Relaxed structures: P-3m1 ZrS2(0001) on Fm-3m NaF(100)

7 cells of ZrS2(0001) on 8 of NaF(100), with [1-100] along [011]; the film is strained by +0.9% and −0.1% in the plane and −0.1% along its normal. The learned potential PET-MAD placed the film on the substrate, for up to three pairs of terminations. DFT then relaxed up to 6 Å on each side of the interface, with the rest of the substrate held and the rest of the film rigid, and the same atoms of each slab alone.

The interface (64 F, 64 Na, 56 S and 28 Zr atoms), relaxed in r2SCAN+rVV10:
212
Lattice="-6.4288 0 0 -3.2144 -12.8575 0 0 0 53.76" pbc="T T F"
F -6.427 -9.645 7.24
F -3.212 -9.645 7.24
F -6.427 -6.431 7.24
F -3.212 -6.431 7.24
F -6.427 -3.216 7.24
F -3.212 -3.216 7.24
F -6.427 -0.002 7.24
F -3.212 -0.002 7.24
Na -8.035 -11.253 7.276
Na -4.821 -11.253 7.276
Na -8.035 -8.039 7.276
Na -4.821 -8.039 7.276
Na -4.821 -4.824 7.276
Na -1.607 -4.824 7.276
Na -4.821 -1.61 7.276
Na -1.607 -1.61 7.276
Na -9.637 -12.855 9.55
Na -6.423 -12.855 9.55
F -8.028 -11.247 9.556
F -4.814 -11.247 9.556
Na -6.423 -9.64 9.55
Na -3.209 -9.64 9.55
F -8.028 -8.032 9.556
F -4.814 -8.032 9.556
Na -6.423 -6.426 9.55
Na -3.209 -6.426 9.55
F -4.814 -4.818 9.556
F -1.6 -4.818 9.556
Na -6.423 -3.212 9.55
Na -3.209 -3.212 9.55
F -4.814 -1.603 9.556
F -1.6 -1.603 9.556
Na -8.036 -11.25 11.844
Na -4.822 -11.25 11.844
F -6.429 -9.643 11.844
F -3.214 -9.643 11.844
Na -8.036 -8.036 11.844
Na -4.822 -8.036 11.844
F -6.429 -6.429 11.844
F -3.214 -6.429 11.844
Na -4.822 -4.822 11.844
Na -1.607 -4.822 11.844
F -6.429 -3.214 11.844
F -3.214 -3.214 11.844
Na -4.822 -1.607 11.844
Na -1.607 -1.607 11.844
F -3.214 0 11.844
F 0 0 11.844
F -8.036 -11.25 14.117
F -4.822 -11.25 14.117
Na -6.429 -9.643 14.117
Na -3.214 -9.643 14.117
F -8.036 -8.036 14.117
F -4.822 -8.036 14.117
Na -6.429 -6.429 14.117
Na -3.214 -6.429 14.117
F -4.822 -4.822 14.117
F -1.607 -4.822 14.117
Na -6.429 -3.214 14.117
Na -3.214 -3.214 14.117
F -4.822 -1.607 14.117
F -1.607 -1.607 14.117
Na -3.214 0 14.117
Na 0 0 14.117
Na -8.036 -11.25 16.39
Na -4.822 -11.25 16.39
F -6.429 -9.643 16.39
F -3.214 -9.643 16.39
Na -8.036 -8.036 16.39
Na -4.822 -8.036 16.39
F -6.429 -6.429 16.39
F -3.214 -6.429 16.39
Na -4.822 -4.822 16.39
Na -1.607 -4.822 16.39
F -6.429 -3.214 16.39
F -3.214 -3.214 16.39
Na -4.822 -1.607 16.39
Na -1.607 -1.607 16.39
F -3.214 0 16.39
F 0 0 16.39
Na -6.427 -12.854 18.684
Na -3.213 -12.854 18.683
F -8.035 -11.247 18.679
F -4.82 -11.247 18.679
Na -6.428 -9.639 18.682
Na -3.213 -9.64 18.684
F -8.035 -8.033 18.678
F -4.819 -8.033 18.678
Na -6.428 -6.426 18.681
Na -3.212 -6.426 18.683
F -4.819 -4.818 18.678
F -1.606 -4.818 18.678
Na -6.427 -3.211 18.681
Na -3.213 -3.211 18.683
F -4.819 -1.603 18.679
F -1.606 -1.603 18.678
F -9.64 -12.851 20.967
F -6.426 -12.85 20.97
Na -8.033 -11.243 20.976
Na -4.818 -11.243 20.977
F -6.426 -9.635 20.965
F -3.212 -9.637 20.971
Na -8.035 -8.029 20.976
Na -4.817 -8.029 20.975
F -6.426 -6.422 20.96
F -3.211 -6.422 20.972
Na -4.817 -4.815 20.972
Na -1.607 -4.815 20.974
F -6.426 -3.208 20.961
F -3.211 -3.207 20.971
Na -4.817 -1.6 20.976
Na -1.606 -1.6 20.975
Na -9.639 -12.852 23.248
Na -6.425 -9.63 23.244
Na -6.425 -6.418 23.233
Na -6.425 -3.208 23.235
Na -6.425 -12.845 23.259
F -8.032 -11.242 23.265
F -4.818 -11.241 23.265
Na -3.211 -9.636 23.262
F -8.031 -8.026 23.263
F -4.82 -8.026 23.262
Na -3.211 -6.42 23.267
F -4.821 -4.813 23.254
F -1.601 -4.813 23.263
Na -3.211 -3.204 23.266
F -4.819 -1.599 23.263
F -1.602 -1.599 23.264
S -3.229 -12.082 26.222
S -6.444 -10.251 26.223
S -3.235 -8.409 26.221
S -6.441 -6.575 26.223
S -3.235 -4.738 26.221
S -6.439 -2.899 26.223
S -3.231 -1.067 26.222
Zr -7.522 -8.414 27.649
Zr -7.521 -4.736 27.647
Zr -7.519 -12.09 27.656
Zr -4.305 -10.245 27.657
Zr -4.304 -6.573 27.662
Zr -4.303 -2.903 27.663
Zr -1.09 -1.061 27.651
S -5.381 -12.084 29.088
S -8.595 -10.25 29.086
S -5.386 -8.41 29.088
S -2.164 -6.574 29.085
S -5.386 -4.737 29.091
S -2.163 -2.899 29.087
S -5.384 -1.065 29.091
S -3.249 -12.092 32.067
S -6.463 -10.256 32.067
S -3.249 -8.419 32.067
S -6.463 -6.582 32.067
S -3.249 -4.745 32.067
S -6.463 -2.909 32.067
S -3.249 -1.072 32.067
Zr -7.54 -12.092 33.502
Zr -4.326 -10.255 33.502
Zr -7.54 -8.418 33.502
Zr -4.326 -6.581 33.502
Zr -7.54 -4.745 33.502
Zr -4.326 -2.908 33.502
Zr -1.111 -1.071 33.502
S -5.404 -12.092 34.937
S -8.619 -10.255 34.937
S -5.404 -8.418 34.937
S -2.19 -6.582 34.937
S -5.404 -4.745 34.937
S -2.19 -2.908 34.937
S -5.404 -1.071 34.937
S -3.249 -12.092 37.919
S -6.463 -10.256 37.919
S -3.249 -8.419 37.919
S -6.463 -6.582 37.919
S -3.249 -4.745 37.919
S -6.463 -2.909 37.919
S -3.249 -1.072 37.919
Zr -7.54 -12.092 39.353
Zr -4.326 -10.255 39.353
Zr -7.54 -8.418 39.353
Zr -4.326 -6.581 39.353
Zr -7.54 -4.745 39.353
Zr -4.326 -2.908 39.353
Zr -1.111 -1.071 39.353
S -5.404 -12.092 40.788
S -8.619 -10.255 40.788
S -5.404 -8.418 40.788
S -2.19 -6.582 40.788
S -5.404 -4.745 40.788
S -2.19 -2.908 40.788
S -5.404 -1.071 40.788
S -3.264 -12.082 43.709
S -6.478 -10.245 43.709
S -3.264 -8.408 43.709
S -6.478 -6.571 43.709
S -3.264 -4.734 43.709
S -6.478 -2.898 43.709
S -3.264 -1.061 43.709
Zr -7.558 -12.089 45.137
Zr -4.343 -10.252 45.137
Zr -7.558 -8.415 45.137
Zr -4.343 -6.578 45.137
Zr -7.558 -4.741 45.137
Zr -4.343 -2.905 45.137
Zr -1.129 -1.068 45.137
S -5.42 -12.084 46.568
S -8.635 -10.248 46.568
S -5.42 -8.411 46.568
S -2.206 -6.574 46.568
S -5.42 -4.737 46.568
S -2.206 -2.9 46.568
S -5.42 -1.064 46.568

The strained slab of P-3m1 ZrS2(0001) alone (56 S and 28 Zr atoms), relaxed in r2SCAN+rVV10:
84
Lattice="-6.4288 0 0 -3.2144 -12.8575 0 0 0 33.6" pbc="T T F"
S -3.226 -12.085 6.655
S -6.442 -10.247 6.656
S -3.225 -8.41 6.658
S -6.441 -6.575 6.659
S -3.227 -4.737 6.657
S -6.441 -2.901 6.655
S -3.227 -1.065 6.654
Zr -7.514 -12.089 8.088
Zr -4.3 -10.253 8.086
Zr -7.514 -8.416 8.096
Zr -4.299 -6.579 8.091
Zr -7.513 -4.741 8.089
Zr -4.3 -2.905 8.091
Zr -1.086 -1.069 8.09
S -5.379 -12.083 9.518
S -8.594 -10.248 9.521
S -5.377 -8.412 9.521
S -2.165 -6.572 9.522
S -5.379 -4.739 9.521
S -2.165 -2.9 9.521
S -5.379 -1.064 9.519
S -3.239 -12.086 12.445
S -6.453 -10.249 12.445
S -3.239 -8.412 12.445
S -6.453 -6.576 12.445
S -3.239 -4.739 12.445
S -6.453 -2.902 12.445
S -3.239 -1.065 12.445
Zr -7.53 -12.085 13.879
Zr -4.316 -10.248 13.879
Zr -7.53 -8.412 13.879
Zr -4.316 -6.575 13.879
Zr -7.53 -4.738 13.879
Zr -4.316 -2.901 13.879
Zr -1.101 -1.065 13.879
S -5.394 -12.086 15.314
S -8.608 -10.249 15.314
S -5.394 -8.412 15.314
S -2.18 -6.575 15.314
S -5.394 -4.738 15.314
S -2.18 -2.902 15.314
S -5.394 -1.065 15.314
S -3.239 -12.086 18.296
S -6.453 -10.249 18.296
S -3.239 -8.412 18.296
S -6.453 -6.576 18.296
S -3.239 -4.739 18.296
S -6.453 -2.902 18.296
S -3.239 -1.065 18.296
Zr -7.53 -12.085 19.731
Zr -4.316 -10.248 19.731
Zr -7.53 -8.412 19.731
Zr -4.316 -6.575 19.731
Zr -7.53 -4.738 19.731
Zr -4.316 -2.901 19.731
Zr -1.101 -1.065 19.731
S -5.394 -12.086 21.165
S -8.608 -10.249 21.165
S -5.394 -8.412 21.165
S -2.18 -6.575 21.165
S -5.394 -4.738 21.165
S -2.18 -2.902 21.165
S -5.394 -1.065 21.165
S -3.254 -12.075 24.087
S -6.468 -10.238 24.087
S -3.254 -8.401 24.087
S -6.468 -6.565 24.087
S -3.254 -4.728 24.087
S -6.468 -2.891 24.087
S -3.254 -1.054 24.087
Zr -7.548 -12.082 25.514
Zr -4.333 -10.245 25.514
Zr -7.548 -8.409 25.514
Zr -4.333 -6.572 25.514
Zr -7.548 -4.735 25.514
Zr -4.333 -2.898 25.514
Zr -1.119 -1.061 25.514
S -5.41 -12.078 26.946
S -8.624 -10.241 26.946
S -5.41 -8.404 26.946
S -2.196 -6.567 26.946
S -5.41 -4.731 26.946
S -2.196 -2.894 26.946
S -5.41 -1.057 26.946
